Relaxed crystal structures

SnSe (Imm2), relaxed in r2SCAN+rVV10:
{"group": "Imm2", "cell": {"a": 4.217, "b": 5.988, "c": 4.275}, "sites": [["Sn", "2a", 0, 0, 0], ["Se", "2b", 0, 0.5, 0.0391]]}

SnSe (Pnma), relaxed in r2SCAN+rVV10:
{"group": "Pnma", "cell": {"a": 24.06, "b": 4.153, "c": 4.482}, "sites": [["Sn", "4c", 0.0582, 0.25, 0.1058], ["Se", "4c", 0.1718, 0.25, 0.0161], ["Sn", "4c", 0.3183, 0.25, 0.0948], ["Se", "4c", 0.4311, 0.25, 0.0164]]}

SnSe (Cmcm), relaxed in r2SCAN+rVV10:
{"group": "Cmcm", "cell": {"a": 4.249, "b": 11.787, "c": 4.224}, "sites": [["Sn", "4c", 0, 0.1252, 0.25], ["Se", "4c", 0, 0.3547, 0.25]]}

SnSe (Cmmm), relaxed in r2SCAN+rVV10:
{"group": "Cmmm", "cell": {"a": 4.214, "b": 18.022, "c": 4.17}, "sites": [["Se", "2a", 0, 0, 0], ["Sn", "2c", 0.5, 0, 0.5], ["Sn", "4i", 0, 0.1648, 0], ["Se", "4j", 0, 0.3414, 0.5]]}

SnSe (Cmcm), relaxed in r2SCAN+rVV10:
{"group": "Cmcm", "cell": {"a": 4.247, "b": 24.191, "c": 4.244}, "sites": [["Sn", "4c", 0, 0.0619, 0.25], ["Se", "4c", 0, 0.1747, 0.25], ["Sn", "4c", 0, 0.3189, 0.25], ["Se", "4c", 0, 0.4312, 0.25]]}
